Relaxed structures: Pnna SnWO4(100) on P21 HfZrO4(10-2) [ferroelectric hafnia (210)]

1 cell of SnWO4(100) on 1 of HfZrO4(10-2), with [001] along [010]; the film is strained by +1.6% and −2.6% in the plane and +0.7% along its normal. The learned potential PET-MAD placed the film on the substrate, for up to three pairs of terminations. DFT then relaxed up to 6 Å on each side of the interface, with the rest of the substrate held and the rest of the film rigid, and the same atoms of each slab alone.

The interface (16 Hf, 128 O, 16 Sn, 16 W and 16 Zr atoms), relaxed in r2SCAN+rVV10:
192
Lattice="5.0603 0 0 0 11.3616 0 0 0 56" pbc="T T F"
O 1.368 4.872 7.236
O 1.587 10.679 7.279
Zr 2.374 6.415 7.913
Hf 0.441 0.662 8.104
O 1.16 8.015 8.058
O 1.599 2.275 8.228
O 3.64 8.148 8.227
O 4.154 2.334 8.307
O 4.137 5.685 8.627
Zr 0.257 3.958 8.665
Hf 2.388 9.625 8.787
O 4.069 10.917 8.975
Hf 4.942 7.504 9.649
O 1.582 6.122 9.739
O 1.514 0.152 9.786
Zr 2.731 2.023 9.925
O 1.373 3.62 10.372
O 1.186 8.995 10.475
O 3.886 3.712 10.569
O 3.704 9.056 10.668
O 4.38 1.262 10.988
Zr 4.965 10.682 11.025
Hf 2.571 5.185 11.324
O 4.27 6.402 11.279
O 1.856 1.8 12.02
Hf 0.066 2.923 12.077
O 1.8 6.89 12.364
Zr 2.492 8.789 12.358
O 1.254 10.521 12.684
O 1.252 4.476 12.848
O 3.782 10.608 12.831
O 3.784 4.562 12.994
Zr 5.04 6.275 13.312
O 4.362 8.197 13.282
Hf 2.516 0.738 13.613
O 4.335 1.874 13.61
O 1.805 8.74 14.396
Hf 5.046 9.876 14.393
O 1.832 2.416 14.724
Zr 2.51 4.338 14.693
O 1.254 6.051 15.011
O 1.252 0.006 15.175
O 3.782 6.138 15.158
O 3.784 0.092 15.322
Zr 5.04 1.806 15.64
O 4.362 3.728 15.609
Hf 2.516 7.629 15.94
O 4.335 8.765 15.937
O 1.805 4.27 16.723
Hf 5.046 5.406 16.72
Zr 2.51 11.23 17.02
O 1.832 9.308 17.051
O 1.254 1.581 17.339
O 3.782 1.668 17.485
O 1.252 6.898 17.502
O 3.784 6.984 17.649
O 4.362 10.619 17.936
Zr 5.04 8.697 17.967
Hf 2.516 3.16 18.267
O 4.335 4.296 18.264
Hf 5.046 0.936 19.047
O 1.805 11.162 19.05
Zr 2.51 6.76 19.348
O 1.832 4.838 19.378
O 1.254 8.473 19.666
O 1.252 2.428 19.829
O 3.782 8.56 19.812
O 3.79 2.532 20.02
Zr 5.034 4.236 20.31
O 4.328 6.144 20.317
Hf 2.568 10.089 20.567
O 4.377 11.249 20.629
O 1.747 6.639 21.39
Hf 0.004 7.808 21.384
O 1.871 0.409 21.68
Zr 2.48 2.336 21.696
O 1.19 3.983 22.017
O 1.324 9.316 22.067
O 3.731 4.106 22.191
O 3.876 9.393 22.205
Zr 0.132 11.048 22.672
O 4.118 1.587 22.906
Hf 2.412 5.608 23.042
O 4.093 6.948 23.064
O 1.637 2.164 23.709
Hf 4.973 3.394 23.772
Zr 2.718 9.075 23.863
O 1.546 7.36 24.022
O 1.546 10.675 24.302
O 4.021 10.742 24.267
O 1.11 4.897 24.487
O 3.677 4.964 24.652
Hf 2.871 0.93 24.798
Zr 4.946 6.647 25.055
O 4.122 2.483 25.432
O 3.824 8.324 25.47
O 1.542 1.452 26.328
Sn 2.852 4.085 26.505
O 3.913 0.029 26.7
O 1.236 7.046 26.787
O 4.017 5.944 26.998
Sn 2.964 9.272 27.306
W 0.148 1.08 27.412
O 4.474 2.489 28.168
W 0.222 6.576 28.204
O 4.442 8.349 28.437
O 0.913 4.973 28.605
O 0.947 0.158 28.699
O 3.394 10.852 29.431
O 1.904 2.448 29.551
O 1.369 7.234 29.74
O 3.866 6.136 29.785
W 2.508 0.888 30.203
Sn 0.254 3.738 30.31
Sn 4.904 9.472 30.42
W 2.613 6.621 30.962
O 3.841 1.515 31.231
O 1.846 4.967 31.307
O 3.279 8.345 31.336
O 1.376 0.238 31.401
O 0.77 2.608 32.485
O 4.306 10.644 32.482
O 3.817 6.076 32.597
O 1.263 7.175 32.602
W 0.008 0.948 32.882
Sn 2.393 3.79 33.322
Sn 2.679 9.474 33.331
W 0.005 6.629 33.771
O 1.259 0.395 34.055
O 3.811 1.493 34.051
O 0.77 4.966 34.175
O 4.3 8.288 34.167
O 1.776 2.61 35.284
O 3.295 10.644 35.284
O 3.788 6.078 35.398
O 1.28 7.178 35.402
W 2.535 0.948 35.682
Sn 0.152 3.789 36.121
Sn 4.922 9.473 36.131
W 2.537 6.63 36.571
O 1.281 0.398 36.854
O 3.791 1.496 36.852
O 1.774 4.967 36.973
O 3.302 8.289 36.969
O 0.77 2.608 38.086
O 4.306 10.644 38.082
O 3.817 6.076 38.198
O 1.263 7.175 38.203
W 0.008 0.948 38.482
Sn 2.393 3.79 38.923
Sn 2.679 9.474 38.932
W 0.005 6.629 39.372
O 1.259 0.395 39.656
O 3.811 1.493 39.652
O 0.77 4.966 39.776
O 4.3 8.288 39.767
O 1.776 2.61 40.885
O 3.295 10.644 40.885
O 3.788 6.078 40.999
O 1.28 7.178 41.002
W 2.535 0.948 41.283
Sn 0.152 3.789 41.722
Sn 4.922 9.473 41.731
W 2.537 6.63 42.172
O 1.281 0.398 42.454
O 3.791 1.496 42.453
O 1.774 4.967 42.574
O 3.302 8.289 42.57
O 0.755 2.613 43.72
O 4.387 10.572 43.703
O 3.815 6.076 43.815
O 1.22 7.225 43.824
W 5.055 0.942 44.111
Sn 2.68 9.52 44.508
Sn 2.387 3.739 44.583
W 0.004 6.6 44.983
O 3.646 1.468 45.052
O 1.124 0.464 45.419
O 0.813 5.02 45.425
O 4.167 8.245 45.526
O 1.75 2.721 46.519
O 3.771 5.799 46.55
O 1.197 7.364 46.61
O 3.189 10.622 46.56
W 2.575 1.007 46.965
Sn 4.833 9.448 47.3
O 4.073 1.726 47.646
W 2.609 6.728 47.558
Sn 0.209 3.537 47.658
O 1.603 0.715 48.346
O 3.45 8.101 48.336
O 2.024 5.618 48.741

The strained slab of Pnna SnWO4(100) alone (64 O, 16 Sn and 16 W atoms), relaxed in r2SCAN+rVV10:
96
Lattice="5.0603 0 0 0 11.3616 0 0 0 35.84" pbc="T T F"
O 4.551 11.31 6.702
O 0.907 2.428 7.132
O 4.139 6.347 7.117
O 1.515 7.4 7.823
Sn 2.692 9.196 7.831
W 0.069 1.045 7.896
Sn 2.276 3.772 8.175
W 0.015 6.675 8.512
O 1.221 0.11 8.914
O 3.703 1.658 8.85
O 0.652 4.932 8.93
O 4.245 8.382 8.943
O 1.619 2.56 9.939
O 3.645 6.133 10.044
O 3.327 10.683 10.044
O 1.122 7.148 10.405
W 2.524 0.911 10.471
Sn 4.902 9.422 10.887
Sn 0.138 3.834 10.965
W 2.516 6.617 11.364
O 1.273 0.387 11.643
O 3.734 1.53 11.641
O 3.28 8.291 11.739
O 1.832 4.885 11.76
O 0.759 2.601 12.888
O 4.296 10.636 12.885
O 3.807 6.068 13
O 1.253 7.167 13.005
W 5.058 0.94 13.285
Sn 2.382 3.783 13.726
Sn 2.668 9.467 13.734
W 5.055 6.621 14.175
O 1.248 0.388 14.458
O 3.801 1.485 14.455
O 0.759 4.958 14.578
O 4.29 8.28 14.57
O 1.765 2.603 15.687
O 3.285 10.636 15.687
O 3.778 6.071 15.801
O 1.269 7.17 15.805
W 2.524 0.94 16.085
Sn 0.142 3.781 16.525
Sn 4.911 9.466 16.534
W 2.527 6.622 16.974
O 1.271 0.391 17.257
O 3.78 1.488 17.255
O 1.763 4.959 17.376
O 3.292 8.281 17.373
O 0.759 2.601 18.489
O 4.296 10.636 18.486
O 3.807 6.068 18.601
O 1.253 7.167 18.606
W 5.058 0.94 18.886
Sn 2.382 3.783 19.326
Sn 2.668 9.467 19.335
W 5.055 6.621 19.775
O 1.248 0.388 20.059
O 3.801 1.485 20.055
O 0.759 4.958 20.179
O 4.29 8.28 20.171
O 1.765 2.603 21.288
O 3.285 10.636 21.288
O 3.778 6.071 21.402
O 1.269 7.17 21.406
W 2.524 0.94 21.686
Sn 0.142 3.781 22.125
Sn 4.911 9.466 22.134
W 2.527 6.622 22.575
O 1.271 0.391 22.858
O 3.78 1.488 22.856
O 1.763 4.959 22.977
O 3.292 8.281 22.973
O 0.745 2.605 24.124
O 4.377 10.564 24.106
O 3.804 6.068 24.218
O 1.209 7.218 24.227
W 5.045 0.934 24.514
Sn 2.67 9.512 24.911
Sn 2.376 3.731 24.986
W 5.054 6.593 25.386
O 3.635 1.461 25.456
O 1.113 0.456 25.823
O 0.803 5.012 25.829
O 4.157 8.237 25.929
O 1.74 2.713 26.922
O 3.761 5.791 26.953
O 1.187 7.357 27.013
O 3.178 10.615 26.963
W 2.564 0.999 27.368
Sn 4.823 9.44 27.703
O 4.062 1.719 28.049
W 2.599 6.721 27.961
Sn 0.199 3.529 28.061
O 1.592 0.707 28.75
O 3.439 8.094 28.739
O 2.014 5.61 29.144
